Relaxed point defects in B12Si2Mg (Cm)

Each is one defect in a periodic cell, named by the atoms that it adds and removes. Nearby atoms may have rearranged, and its site needn't be the most stable one. Unless it was free, the lattice is the bulk crystal's, which may come from another functional.

One Mg vacancy (B96Mg7Si16, charge -2), loosely relaxed in r2SCAN:
119
Lattice="10.5514 0 -0.1628 0 -10.8886 0 2.4116 -5.4443 -9.9648" pbc="T T T"
B 9.405 -14.212 -9.99
B 9.405 -7.567 -9.987
B 4.126 -13.01 -9.92
B 4.126 -8.769 -9.92
B 7.939 -15.406 -9.837
B 2.675 -11.816 -9.787
B 2.676 -9.963 -9.786
B 7.937 -6.371 -9.835
B 8.785 -12.662 -9.258
B 8.784 -9.115 -9.253
B 3.507 -14.571 -9.188
B 11.894 -12.801 -9.215
B 11.896 -8.978 -9.21
B 3.508 -7.207 -9.189
B 6.571 -14.449 -9.076
B 6.568 -7.328 -9.079
B 12.36 -14.449 -8.834
B 12.362 -7.331 -8.834
B 7.069 -12.786 -8.736
B 7.067 -8.993 -8.733
B 8.224 -14.193 -8.476
B 8.219 -7.586 -8.473
B 2.962 -13.048 -8.413
B 2.966 -8.732 -8.414
Si 10.424 -12.059 -8.196
Si 10.423 -9.723 -8.192
Si 5.014 -15.21 -8.086
Si 5.015 -6.565 -8.089
Mg 9.283 -5.445 -7.694
Mg 3.774 -10.891 -7.598
Mg 8.396 -10.89 -7.635
Si 11.818 -6.576 -7.09
Si 11.818 -4.302 -7.089
Si 6.417 -12.063 -6.973
Si 6.416 -9.716 -6.97
B 8.589 -14.182 -6.687
B 8.586 -7.598 -6.685
B 3.297 -13.056 -6.589
B 3.3 -8.725 -6.592
B 9.759 -12.773 -6.433
B 9.756 -9.008 -6.431
B 4.47 -7.32 -6.342
B 4.469 -3.572 -6.339
B 10.243 -7.342 -6.085
B 10.244 -3.552 -6.08
B 4.921 -12.807 -5.956
B 4.923 -8.974 -5.953
B 8.046 -12.657 -5.905
B 8.046 -9.124 -5.903
B 2.774 -7.208 -5.81
B 2.774 -3.684 -5.806
B 8.88 -6.38 -5.315
B 8.879 -4.513 -5.314
B 3.591 -11.821 -5.211
B 3.591 -9.96 -5.211
B 7.422 -7.571 -5.175
B 7.421 -3.319 -5.176
B 2.15 -13.014 -5.081
B 10.866 -13.021 -5.06
B 2.149 -8.766 -5.082
B 10.866 -8.76 -5.063
B 5.581 -7.575 -4.975
B 5.581 -3.316 -4.976
B 9.406 -11.825 -4.917
B 9.406 -9.953 -4.918
B 4.118 -6.381 -4.837
B 4.119 -4.508 -4.836
B 10.245 -7.204 -4.34
B 10.243 -3.686 -4.336
B 8.064 -12.805 -4.181
B 4.965 -12.647 -4.231
B 4.963 -9.13 -4.228
B 8.066 -8.973 -4.178
B 2.786 -7.371 -4.093
B 2.788 -3.517 -4.088
B 8.528 -7.323 -3.812
B 8.525 -3.566 -3.809
B 3.249 -12.757 -3.71
B 3.247 -9.021 -3.708
B 9.688 -8.729 -3.553
B 4.401 -7.607 -3.456
B 4.405 -3.283 -3.457
B 9.685 -2.162 -3.549
Si 6.589 -12.048 -3.158
Si 6.587 -9.732 -3.155
Si 1.311 -6.601 -3.095
Si 1.308 -4.291 -3.091
Mg 10.508 -10.891 -2.704
Mg 5.19 -5.446 -2.68
Mg 9.846 -5.445 -2.687
Mg 4.563 -10.89 -2.594
Si 7.837 -6.617 -2.049
Si 7.834 -4.272 -2.044
Si 2.566 -9.717 -1.944
Si 2.566 -1.173 -1.947
B 9.998 -8.722 -1.745
B 9.994 -2.169 -1.741
B 4.713 -7.615 -1.647
B 4.716 -3.276 -1.648
B 5.888 -9.024 -1.391
B 5.89 -1.867 -1.392
B 0.616 -7.303 -1.334
B 0.615 -3.588 -1.331
B 6.338 -7.369 -1.021
B 9.456 -7.201 -0.969
B 9.456 -3.691 -0.965
B 6.34 -3.523 -1.017
B 4.177 -9.136 -0.853
B 1.066 -8.957 -0.945
B 1.064 -1.935 -0.946
B 4.177 -1.756 -0.854
B 10.293 -9.951 -0.359
B 10.292 -0.942 -0.356
B 5.002 -6.388 -0.274
B 5.003 -4.505 -0.274
B 8.836 -8.758 -0.229
B 8.837 -2.134 -0.226
B 3.551 -7.582 -0.136
B 3.551 -3.309 -0.137

One Mg vacancy (B96Mg7Si16, charge -1, atomic moments summing to 0.7 μB), loosely relaxed in r2SCAN:
119
Lattice="10.5514 0 -0.1628 0 -10.8886 0 2.4116 -5.4443 -9.9648" pbc="T T T"
B 9.407 -14.216 -9.991
B 9.408 -7.563 -9.989
B 4.132 -13.008 -9.921
B 4.132 -8.771 -9.921
B 7.94 -15.408 -9.837
B 2.675 -11.815 -9.782
B 2.676 -9.964 -9.781
B 7.939 -6.37 -9.837
B 8.784 -12.665 -9.259
B 8.781 -9.112 -9.256
B 3.496 -14.564 -9.19
B 11.892 -12.8 -9.209
B 11.894 -8.978 -9.205
B 3.496 -7.213 -9.191
B 6.572 -14.448 -9.078
B 6.57 -7.329 -9.082
B 12.367 -14.45 -8.834
B 12.369 -7.329 -8.837
B 7.073 -12.784 -8.739
B 7.07 -8.994 -8.735
B 8.225 -14.194 -8.475
B 8.22 -7.585 -8.472
B 2.962 -13.045 -8.407
B 2.965 -8.734 -8.408
Si 10.425 -12.056 -8.194
Si 10.423 -9.724 -8.19
Si 5.027 -15.204 -8.085
Si 5.028 -6.573 -8.087
Mg 9.262 -5.446 -7.696
Mg 3.782 -10.891 -7.599
Mg 8.396 -10.89 -7.633
Si 11.815 -6.573 -7.087
Si 11.813 -4.315 -7.086
Si 6.418 -12.063 -6.975
Si 6.418 -9.717 -6.97
B 8.589 -14.183 -6.688
B 8.585 -7.596 -6.685
B 3.293 -13.053 -6.591
B 3.297 -8.727 -6.594
B 9.755 -12.771 -6.431
B 9.753 -9.008 -6.428
B 4.458 -7.32 -6.337
B 4.455 -3.57 -6.334
B 10.243 -7.34 -6.086
B 10.245 -3.552 -6.083
B 4.922 -12.807 -5.962
B 4.923 -8.974 -5.959
B 8.049 -12.66 -5.903
B 8.048 -9.121 -5.9
B 2.778 -7.211 -5.806
B 2.778 -3.681 -5.804
B 8.879 -6.377 -5.316
B 8.88 -4.515 -5.315
B 3.59 -11.82 -5.214
B 3.59 -9.961 -5.214
B 7.42 -7.567 -5.175
B 7.421 -3.324 -5.176
B 2.145 -13.011 -5.08
B 10.868 -13.018 -5.061
B 2.145 -8.769 -5.081
B 10.867 -8.761 -5.063
B 5.584 -7.57 -4.978
B 5.584 -3.32 -4.979
B 9.405 -11.824 -4.916
B 9.405 -9.954 -4.916
B 4.116 -6.378 -4.834
B 4.117 -4.512 -4.833
B 10.241 -7.206 -4.339
B 10.241 -3.682 -4.336
B 8.064 -12.807 -4.179
B 4.96 -12.651 -4.234
B 4.96 -9.127 -4.232
B 8.064 -8.971 -4.176
B 2.784 -7.371 -4.088
B 2.785 -3.52 -4.084
B 8.531 -7.321 -3.813
B 8.53 -3.569 -3.809
B 3.255 -12.759 -3.715
B 3.253 -9.021 -3.712
B 9.688 -8.729 -3.55
B 4.402 -7.606 -3.455
B 4.405 -3.286 -3.457
B 9.685 -2.161 -3.548
Si 6.592 -12.048 -3.161
Si 6.59 -9.734 -3.159
Si 1.314 -6.599 -3.091
Si 1.312 -4.294 -3.087
Mg 10.5 -10.89 -2.716
Mg 5.187 -5.447 -2.676
Mg 9.839 -5.445 -2.69
Mg 4.569 -10.889 -2.588
Si 7.837 -6.615 -2.046
Si 7.836 -4.274 -2.042
Si 2.565 -1.172 -1.951
Si 2.566 -9.719 -1.946
B 9.997 -8.725 -1.745
B 4.717 -3.278 -1.651
B 9.993 -2.165 -1.742
B 4.714 -7.614 -1.649
B 5.886 -9.026 -1.391
B 5.887 -1.865 -1.394
B 0.611 -7.304 -1.33
B 0.609 -3.586 -1.326
B 6.341 -7.37 -1.024
B 9.461 -7.206 -0.965
B 9.461 -3.687 -0.961
B 6.342 -3.523 -1.02
B 1.067 -1.931 -0.95
B 4.182 -9.133 -0.853
B 1.069 -8.96 -0.949
B 4.182 -1.759 -0.856
B 10.291 -9.955 -0.36
B 10.29 -0.937 -0.359
B 5.003 -6.386 -0.276
B 5.004 -4.506 -0.276
B 8.833 -8.762 -0.226
B 8.833 -2.13 -0.224
B 3.551 -7.579 -0.137
B 3.55 -3.312 -0.137

One Si vacancy (B96Mg8Si15, charge +2), loosely relaxed in r2SCAN:
119
Lattice="10.5514 0 -0.1628 0 -10.8886 0 2.4116 -5.4443 -9.9648" pbc="T T T"
B 9.418 -14.229 -9.988
B 9.428 -7.57 -9.999
B 7.972 -15.446 -9.861
B 4.158 -13.048 -9.882
B 4.152 -8.731 -9.912
B 7.983 -6.379 -9.867
B 2.7 -11.829 -9.752
B 2.702 -9.944 -9.756
B 8.797 -9.123 -9.255
B 3.47 -14.551 -9.2
B 6.707 -14.39 -9.221
B 11.909 -12.818 -9.184
B 8.787 -12.675 -9.245
B 11.906 -8.967 -9.191
B 3.488 -7.158 -9.21
B 6.654 -7.316 -9.137
B 12.365 -14.481 -8.806
B 12.355 -7.304 -8.831
B 7.052 -12.8 -8.717
B 7.08 -8.983 -8.729
B 8.256 -7.594 -8.477
B 8.23 -14.216 -8.45
B 2.985 -13.065 -8.378
B 2.976 -8.695 -8.399
Si 10.43 -12.06 -8.176
Si 10.431 -9.732 -8.183
Si 5.121 -6.627 -8.168
Mg 3.795 -10.859 -7.617
Mg 8.432 -10.883 -7.576
Mg 9.123 -5.478 -7.647
Mg 3.248 -5.319 -7.454
Si 11.718 -6.598 -7.069
Si 6.413 -12.063 -6.974
Si 6.414 -9.701 -6.974
Si 11.68 -4.283 -7.05
B 8.557 -14.188 -6.663
B 8.578 -7.61 -6.668
B 3.279 -13.048 -6.602
B 3.301 -8.685 -6.609
B 9.74 -12.767 -6.423
B 9.755 -9.018 -6.421
B 4.477 -7.26 -6.325
B 4.383 -3.526 -6.25
B 4.917 -12.816 -5.989
B 4.932 -8.933 -5.975
B 10.211 -7.36 -6.042
B 10.187 -3.533 -6.043
B 8.031 -12.659 -5.896
B 8.042 -9.13 -5.888
B 2.766 -7.179 -5.809
B 2.726 -3.677 -5.804
B 8.867 -6.387 -5.289
B 8.86 -4.525 -5.294
B 3.582 -11.816 -5.239
B 3.592 -9.929 -5.242
B 7.421 -7.568 -5.157
B 7.411 -3.334 -5.174
B 2.115 -13.003 -5.082
B 10.865 -8.765 -5.053
B 2.138 -8.749 -5.093
B 10.842 -13.016 -5.047
B 5.595 -7.547 -4.962
B 5.589 -3.338 -4.994
B 9.388 -11.83 -4.911
B 9.4 -9.962 -4.912
B 4.114 -6.361 -4.812
B 4.109 -4.526 -4.811
B 4.962 -12.664 -4.256
B 10.245 -7.215 -4.309
B 10.232 -3.69 -4.315
B 8.052 -12.817 -4.178
B 4.967 -9.106 -4.244
B 8.067 -8.979 -4.167
B 2.782 -7.35 -4.089
B 2.771 -3.53 -4.08
B 8.525 -7.336 -3.784
B 8.508 -3.579 -3.794
B 3.253 -12.774 -3.742
B 3.248 -8.997 -3.73
B 9.691 -8.739 -3.539
B 4.402 -7.596 -3.454
B 4.402 -3.292 -3.46
B 9.667 -2.174 -3.539
Si 6.589 -12.06 -3.172
Si 6.587 -9.744 -3.171
Si 1.317 -6.607 -3.062
Si 1.305 -4.296 -3.065
Mg 10.454 -10.911 -2.773
Mg 4.557 -10.897 -2.674
Mg 9.821 -5.456 -2.725
Mg 5.25 -5.445 -2.639
Si 2.562 -9.732 -1.982
Si 7.851 -6.646 -2.003
Si 7.846 -4.291 -2.014
Si 2.576 -1.181 -1.973
B 10.007 -8.738 -1.735
B 4.715 -7.618 -1.652
B 4.726 -3.282 -1.658
B 9.989 -2.17 -1.743
B 5.899 -9.039 -1.405
B 5.906 -1.879 -1.415
B 0.639 -7.329 -1.301
B 0.627 -3.569 -1.315
B 6.328 -7.387 -1.001
B 6.344 -3.535 -1.014
B 1.063 -1.907 -0.965
B 4.171 -9.167 -0.902
B 1.087 -8.997 -0.936
B 9.484 -7.22 -0.933
B 9.472 -3.69 -0.948
B 4.201 -1.753 -0.892
B 10.279 -9.976 -0.367
B 10.271 -0.933 -0.378
B 4.996 -6.392 -0.257
B 4.998 -4.506 -0.26
B 8.84 -8.782 -0.218
B 8.835 -2.129 -0.232
B 3.544 -7.602 -0.136
B 3.562 -3.29 -0.142

One Si vacancy (B96Mg8Si15, charge +1, atomic moments summing to 0.5 μB), loosely relaxed in r2SCAN:
119
Lattice="10.5514 0 -0.1628 0 -10.8886 0 2.4116 -5.4443 -9.9648" pbc="T T T"
B 9.423 -14.237 -9.995
B 9.432 -7.58 -10.002
B 7.984 -15.455 -9.871
B 4.162 -13.064 -9.874
B 4.155 -8.73 -9.909
B 7.997 -6.391 -9.877
B 2.705 -11.832 -9.75
B 2.706 -9.941 -9.756
B 8.797 -9.128 -9.254
B 3.469 -14.552 -9.175
B 6.655 -14.504 -9.177
B 11.906 -12.817 -9.191
B 8.778 -12.698 -9.242
B 11.917 -8.963 -9.185
B 3.521 -7.145 -9.203
B 6.651 -7.322 -9.141
B 12.358 -14.48 -8.804
B 12.369 -7.298 -8.829
B 7.047 -12.854 -8.715
B 7.079 -8.984 -8.731
B 8.223 -14.237 -8.462
B 8.256 -7.596 -8.484
B 2.974 -13.058 -8.371
B 2.993 -8.684 -8.401
Si 10.421 -12.07 -8.181
Si 10.436 -9.737 -8.185
Si 5.18 -6.453 -8.206
Mg 9.101 -5.472 -7.665
Mg 3.795 -10.858 -7.609
Mg 8.417 -10.893 -7.595
Mg 3.263 -5.309 -7.401
Si 11.722 -6.588 -7.07
Si 6.399 -12.084 -6.986
Si 6.416 -9.704 -6.98
Si 11.67 -4.286 -7.05
B 8.555 -14.196 -6.668
B 8.584 -7.611 -6.673
B 3.25 -13.033 -6.586
B 3.318 -8.668 -6.616
B 9.733 -12.772 -6.424
B 9.757 -9.021 -6.425
B 4.498 -7.223 -6.342
B 4.346 -3.527 -6.283
B 4.894 -12.816 -5.988
B 4.941 -8.91 -5.984
B 10.218 -7.361 -6.047
B 10.181 -3.533 -6.04
B 8.019 -12.665 -5.901
B 8.045 -9.131 -5.893
B 2.779 -7.166 -5.815
B 2.698 -3.655 -5.787
B 8.873 -6.388 -5.291
B 8.855 -4.525 -5.296
B 3.574 -11.804 -5.231
B 3.598 -9.914 -5.245
B 7.429 -7.567 -5.16
B 7.397 -3.336 -5.181
B 2.101 -12.988 -5.065
B 10.871 -8.765 -5.06
B 2.15 -8.737 -5.102
B 10.83 -13.011 -5.041
B 5.601 -7.532 -4.967
B 5.562 -3.336 -5.007
B 9.379 -11.831 -4.913
B 9.401 -9.965 -4.915
B 4.117 -6.345 -4.812
B 4.09 -4.505 -4.809
B 4.951 -12.66 -4.257
B 4.974 -9.093 -4.252
B 10.252 -7.219 -4.311
B 10.225 -3.688 -4.313
B 8.042 -12.819 -4.183
B 8.071 -8.982 -4.17
B 2.787 -7.34 -4.093
B 2.755 -3.513 -4.069
B 8.531 -7.34 -3.787
B 8.499 -3.58 -3.796
B 3.241 -12.759 -3.729
B 3.25 -8.987 -3.732
B 9.699 -8.744 -3.542
B 4.404 -7.592 -3.452
B 4.39 -3.287 -3.461
B 9.657 -2.172 -3.539
Si 6.58 -12.058 -3.178
Si 6.588 -9.747 -3.175
Si 1.321 -6.602 -3.06
Si 1.295 -4.294 -3.059
Mg 10.484 -10.917 -2.766
Mg 4.56 -10.89 -2.683
Mg 9.828 -5.458 -2.732
Mg 5.227 -5.448 -2.626
Si 2.57 -9.731 -1.976
Si 7.854 -6.645 -2.008
Si 7.848 -4.29 -2.015
Si 2.58 -1.18 -1.962
B 10.014 -8.741 -1.732
B 4.725 -3.287 -1.657
B 9.988 -2.17 -1.74
B 4.719 -7.633 -1.645
B 5.908 -9.045 -1.412
B 5.915 -1.889 -1.421
B 0.649 -7.335 -1.299
B 0.627 -3.569 -1.31
B 6.336 -7.394 -1.003
B 6.344 -3.547 -1.014
B 1.066 -1.906 -0.96
B 4.19 -9.181 -0.894
B 1.093 -9.004 -0.926
B 9.489 -7.222 -0.938
B 9.474 -3.691 -0.945
B 4.21 -1.755 -0.893
B 10.284 -9.977 -0.363
B 10.276 -0.932 -0.373
B 4.994 -4.516 -0.255
B 8.843 -8.785 -0.221
B 4.994 -6.421 -0.248
B 8.843 -2.133 -0.228
B 3.55 -7.647 -0.12
B 3.563 -3.291 -0.142

One Si vacancy (B96Mg8Si15, charge -1, atomic moments summing to 0.5 μB), loosely relaxed in r2SCAN:
119
Lattice="10.5514 0 -0.1628 0 -10.8886 0 2.4116 -5.4443 -9.9648" pbc="T T T"
B 9.458 -14.232 -10.021
B 6.012 -12.997 -10.003
B 9.414 -7.569 -9.988
B 7.984 -15.417 -9.858
B 4.151 -12.995 -9.871
B 4.128 -8.761 -9.906
B 7.968 -6.374 -9.866
B 2.684 -11.804 -9.768
B 2.676 -9.955 -9.764
B 8.864 -12.691 -9.259
B 3.537 -14.554 -9.162
B 11.905 -12.789 -9.202
B 8.774 -9.128 -9.248
B 11.877 -8.985 -9.185
B 3.516 -7.207 -9.17
B 6.665 -14.421 -9.057
B 6.62 -7.339 -9.119
B 12.367 -14.441 -8.818
B 12.354 -7.33 -8.816
B 7.241 -12.84 -8.682
B 7.063 -8.985 -8.714
B 8.325 -14.235 -8.496
B 8.236 -7.597 -8.482
B 2.959 -13.028 -8.392
B 2.962 -8.746 -8.385
Si 10.432 -12.036 -8.182
Si 10.372 -9.753 -8.173
Si 5.16 -15.165 -8.079
Si 5.148 -6.583 -8.095
Mg 4.196 -11.023 -7.67
Mg 9.1 -5.498 -7.678
Mg 8.22 -11.02 -7.644
Mg 3.154 -5.442 -7.525
Si 11.684 -6.622 -7.057
Si 11.706 -4.273 -7.055
Si 6.318 -9.763 -6.999
B 8.61 -14.224 -6.71
B 8.546 -7.632 -6.676
B 3.294 -13.024 -6.599
B 3.294 -8.726 -6.59
B 9.767 -12.791 -6.449
B 9.721 -9.033 -6.419
B 4.463 -7.288 -6.331
B 4.474 -3.529 -6.347
B 4.899 -12.753 -5.956
B 8.059 -12.72 -6.029
B 10.178 -7.374 -6.05
B 10.218 -3.552 -6.031
B 7.997 -9.177 -5.908
B 4.919 -8.932 -5.949
B 2.757 -7.192 -5.809
B 2.766 -3.663 -5.816
B 8.848 -6.396 -5.302
B 8.858 -4.523 -5.312
B 3.576 -11.788 -5.214
B 3.573 -9.93 -5.211
B 7.398 -7.585 -5.172
B 7.396 -3.294 -5.241
B 2.129 -12.995 -5.086
B 10.852 -13.012 -5.057
B 10.849 -8.765 -5.052
B 2.134 -8.75 -5.077
B 9.387 -11.824 -4.955
B 5.572 -7.541 -4.953
B 5.582 -3.268 -5.011
B 9.394 -9.967 -4.918
B 4.114 -6.345 -4.818
B 4.12 -4.482 -4.83
B 8.024 -12.78 -4.265
B 10.229 -7.213 -4.317
B 10.218 -3.678 -4.318
B 4.95 -12.625 -4.247
B 4.948 -9.095 -4.227
B 8.053 -8.987 -4.176
B 2.778 -7.331 -4.086
B 2.781 -3.507 -4.096
B 8.512 -7.336 -3.807
B 8.484 -3.546 -3.836
B 3.234 -12.751 -3.714
B 3.237 -8.981 -3.698
B 9.647 -2.146 -3.568
B 9.682 -8.739 -3.545
B 4.405 -3.271 -3.467
B 4.394 -7.573 -3.437
Si 6.581 -12.037 -3.184
Si 6.572 -9.715 -3.161
Si 1.299 -6.585 -3.084
Si 1.305 -4.26 -3.08
Mg 10.521 -10.89 -2.761
Mg 5.231 -5.431 -2.67
Mg 9.85 -5.433 -2.657
Mg 4.552 -10.882 -2.633
Si 7.833 -4.263 -2.056
Si 7.85 -6.616 -2.046
Si 2.591 -9.698 -1.924
Si 2.565 -1.158 -1.943
B 10.023 -8.72 -1.737
B 4.724 -3.277 -1.656
B 9.975 -2.149 -1.736
B 4.728 -7.588 -1.612
B 5.901 -9.015 -1.39
B 5.908 -1.875 -1.413
B 0.646 -7.303 -1.312
B 0.611 -3.562 -1.318
B 6.368 -7.366 -1.014
B 9.476 -7.201 -0.961
B 9.451 -3.674 -0.956
B 6.343 -3.53 -1.014
B 1.092 -8.955 -0.924
B 1.059 -1.91 -0.937
B 4.19 -1.757 -0.875
B 4.201 -9.109 -0.827
B 10.306 -9.945 -0.357
B 10.284 -0.929 -0.355
B 5.015 -4.506 -0.254
B 8.865 -8.762 -0.239
B 5.041 -6.381 -0.23
B 8.831 -2.126 -0.216
B 3.557 -3.306 -0.138

One B vacancy (B95Mg8Si16, charge +1), loosely relaxed in r2SCAN:
119
Lattice="10.5514 0 -0.1628 0 -10.8886 0 2.4116 -5.4443 -9.9648" pbc="T T T"
B 9.406 -14.19 -9.996
B 9.412 -7.576 -9.99
B 4.147 -8.779 -9.924
B 7.969 -15.397 -9.835
B 4.168 -12.934 -9.841
B 2.675 -11.788 -9.801
B 2.674 -9.962 -9.772
B 7.962 -6.373 -9.847
B 8.823 -12.641 -9.261
B 8.791 -9.131 -9.254
B 11.955 -12.833 -9.206
B 11.897 -8.981 -9.202
B 3.511 -7.251 -9.207
B 6.648 -14.398 -9.075
B 6.616 -7.35 -9.122
B 12.304 -14.478 -8.948
B 12.356 -7.337 -8.835
B 7.111 -12.747 -8.724
B 7.073 -9.003 -8.727
B 8.277 -14.167 -8.473
B 8.24 -7.6 -8.474
B 3.051 -13.031 -8.432
B 2.966 -8.74 -8.391
Si 10.471 -12.06 -8.177
Si 10.436 -9.732 -8.182
Mg 3.023 -5.268 -8.209
Si 5.147 -6.61 -8.054
Si 5.401 -4.359 -7.856
Mg 9.174 -5.465 -7.693
Mg 3.837 -10.881 -7.594
Mg 8.435 -10.895 -7.584
Si 11.765 -6.604 -7.056
Si 11.76 -4.287 -7.064
Si 6.428 -12.049 -6.964
Si 6.415 -9.704 -6.954
B 8.592 -14.173 -6.687
B 8.576 -7.604 -6.673
B 3.29 -13.048 -6.615
B 3.287 -8.722 -6.574
B 9.763 -12.762 -6.426
B 9.759 -9.014 -6.421
B 4.452 -7.315 -6.304
B 4.428 -3.547 -6.339
B 10.219 -7.349 -6.054
B 10.216 -3.531 -6.064
B 4.914 -12.791 -5.969
B 8.048 -12.652 -5.897
B 8.047 -9.127 -5.886
B 4.913 -8.974 -5.933
B 2.767 -7.199 -5.797
B 2.762 -3.681 -5.812
B 8.867 -6.38 -5.303
B 8.875 -4.521 -5.316
B 3.58 -11.813 -5.213
B 3.57 -9.953 -5.187
B 7.416 -7.573 -5.158
B 7.421 -3.321 -5.185
B 2.137 -13.009 -5.085
B 10.867 -13.021 -5.053
B 2.132 -8.765 -5.062
B 10.864 -8.762 -5.051
B 5.583 -3.317 -4.984
B 9.405 -11.828 -4.911
B 9.406 -9.955 -4.91
B 5.576 -7.57 -4.943
B 4.109 -6.369 -4.813
B 4.104 -4.514 -4.826
B 10.242 -7.211 -4.312
B 10.245 -3.701 -4.333
B 8.062 -12.811 -4.177
B 4.956 -12.643 -4.243
B 4.937 -9.125 -4.198
B 8.067 -8.978 -4.162
B 2.774 -7.354 -4.078
B 2.777 -3.524 -4.087
B 8.526 -7.324 -3.799
B 8.52 -3.578 -3.81
B 3.243 -12.756 -3.718
B 3.207 -8.995 -3.66
B 9.702 -8.726 -3.545
B 4.4 -3.287 -3.461
B 9.682 -2.181 -3.549
B 4.384 -7.596 -3.429
Si 6.583 -12.046 -3.165
Si 6.582 -9.733 -3.152
Si 1.316 -4.313 -3.07
Si 1.316 -6.639 -3.042
Mg 10.451 -10.905 -2.772
Mg 9.824 -5.45 -2.707
Mg 5.22 -5.449 -2.657
Mg 4.562 -10.868 -2.564
Si 7.842 -6.618 -2.042
Si 7.837 -4.281 -2.04
Si 2.561 -1.173 -1.944
Si 2.536 -9.728 -1.799
B 9.987 -2.194 -1.754
B 9.967 -8.754 -1.73
B 4.722 -3.283 -1.655
B 4.709 -7.604 -1.629
B 5.889 -9.016 -1.388
B 5.897 -1.871 -1.403
B 0.651 -7.346 -1.251
B 0.612 -3.59 -1.324
B 6.339 -7.354 -1.024
B 9.465 -7.201 -0.968
B 9.458 -3.704 -0.958
B 6.343 -3.529 -1.018
B 1.06 -1.936 -0.963
B 4.183 -1.764 -0.872
B 4.196 -9.128 -0.828
B 1.004 -9.001 -0.689
B 10.112 -10.003 -0.452
B 10.219 -0.969 -0.417
B 8.776 -8.739 -0.286
B 5.019 -6.37 -0.264
B 5.008 -4.509 -0.27
B 8.823 -2.152 -0.233
B 3.568 -7.55 -0.111
B 3.562 -3.321 -0.147

One B vacancy (B95Mg8Si16, charge -1), loosely relaxed in r2SCAN:
119
Lattice="10.5514 0 -0.1628 0 -10.8886 0 2.4116 -5.4443 -9.9648" pbc="T T T"
B 9.424 -14.212 -9.997
B 9.421 -7.577 -9.989
B 7.977 -15.401 -9.855
B 4.148 -8.775 -9.922
B 7.974 -6.362 -9.855
B 4.215 -13.147 -9.798
B 2.71 -9.993 -9.76
B 2.739 -11.887 -9.703
B 8.818 -12.652 -9.254
B 11.915 -12.843 -9.18
B 8.789 -9.114 -9.241
B 11.906 -9.011 -9.192
B 3.515 -7.252 -9.209
B 6.655 -14.411 -9.124
B 6.608 -7.295 -9.118
B 12.295 -14.461 -8.825
B 12.349 -7.363 -8.826
B 7.11 -12.761 -8.739
B 7.071 -8.97 -8.725
B 8.258 -14.181 -8.475
B 8.237 -7.577 -8.47
B 2.978 -8.741 -8.4
Si 4.992 -14.859 -8.258
B 2.962 -13.089 -8.331
Si 10.443 -12.055 -8.176
Si 10.425 -9.739 -8.174
Si 5.075 -6.468 -8.166
Mg 2.923 -5.336 -8.139
Mg 9.187 -5.436 -7.688
Mg 3.734 -10.925 -7.601
Mg 8.423 -10.9 -7.594
Si 6.409 -12.045 -6.978
Si 6.422 -9.691 -6.972
Si 11.742 -6.606 -7.032
Si 11.691 -4.266 -7.034
B 8.571 -14.178 -6.67
B 8.586 -7.594 -6.662
B 3.244 -13.033 -6.562
B 3.31 -8.7 -6.601
B 9.748 -12.77 -6.412
B 9.76 -9.012 -6.414
B 4.472 -7.245 -6.358
B 4.406 -3.527 -6.373
B 4.891 -12.785 -5.967
B 4.934 -8.925 -5.975
B 10.22 -7.357 -6.029
B 10.187 -3.543 -6.021
B 8.028 -12.656 -5.893
B 8.05 -9.123 -5.889
B 2.779 -7.18 -5.813
B 2.739 -3.685 -5.801
B 8.875 -6.379 -5.281
B 8.854 -4.521 -5.29
B 3.577 -11.809 -5.198
B 3.597 -9.927 -5.217
B 7.432 -7.562 -5.159
B 7.401 -3.323 -5.177
B 2.121 -13.014 -5.059
B 2.156 -8.747 -5.082
B 10.842 -13.026 -5.024
B 10.871 -8.766 -5.044
B 5.593 -7.539 -4.981
B 5.565 -3.319 -5.009
B 9.394 -11.829 -4.896
B 9.406 -9.96 -4.903
B 4.112 -4.505 -4.852
B 4.121 -6.349 -4.834
B 10.257 -7.221 -4.285
B 10.221 -3.704 -4.297
B 8.047 -12.812 -4.172
B 4.953 -12.65 -4.243
B 4.977 -9.092 -4.246
B 8.073 -8.977 -4.166
B 2.794 -7.345 -4.092
B 2.779 -3.533 -4.084
B 8.538 -7.332 -3.785
B 8.498 -3.577 -3.79
B 3.24 -12.77 -3.707
B 3.253 -8.991 -3.707
B 9.697 -8.743 -3.526
B 4.415 -7.582 -3.462
B 4.404 -3.29 -3.469
B 9.662 -2.176 -3.527
Si 6.58 -12.049 -3.16
Si 6.588 -9.728 -3.161
Si 1.313 -4.317 -3.075
Si 1.342 -6.651 -3.012
Mg 4.527 -10.865 -2.68
Mg 10.504 -10.884 -2.68
Mg 5.235 -5.436 -2.664
Mg 9.884 -5.478 -2.585
Si 7.887 -6.644 -2.01
Si 7.838 -4.3 -2.03
Si 2.561 -9.719 -1.928
Si 2.585 -1.17 -1.948
B 10.021 -8.772 -1.71
B 4.741 -7.595 -1.653
B 4.733 -3.276 -1.651
B 9.986 -2.201 -1.738
B 5.909 -9.014 -1.403
B 5.908 -1.871 -1.402
B 0.624 -3.603 -1.319
B 0.7 -7.436 -1.235
B 6.363 -7.359 -1.017
B 6.351 -3.53 -1.009
B 1.063 -1.941 -0.962
B 4.213 -9.128 -0.882
B 9.507 -7.244 -0.93
B 9.466 -3.721 -0.947
B 4.197 -1.751 -0.879
B 1.077 -9.096 -0.822
B 10.21 -10.002 -0.376
B 10.234 -0.978 -0.387
B 5.032 -6.37 -0.272
B 5.013 -4.495 -0.263
B 8.815 -8.79 -0.218
B 8.834 -2.17 -0.226
B 3.599 -7.57 -0.143
B 3.565 -3.298 -0.141
